Relaxed crystal structures

CaVSi2O6 (C2/c), relaxed in r2SCANh:
{"group": "C2/c", "cell": {"a": 9.903, "b": 8.982, "c": 5.22, "beta": 104.86}, "sites": [["Ca", "4e", 0, 0.2006, 0.25], ["V", "4e", 0, 0.5876, 0.25], ["Si", "8f", 0.2109, 0.0934, 0.7672], ["O", "8f", 0.1218, 0.4083, 0.1514], ["O", "8f", 0.1364, 0.2474, 0.6755], ["O", "8f", 0.1497, 0.0199, 0.0074]]}
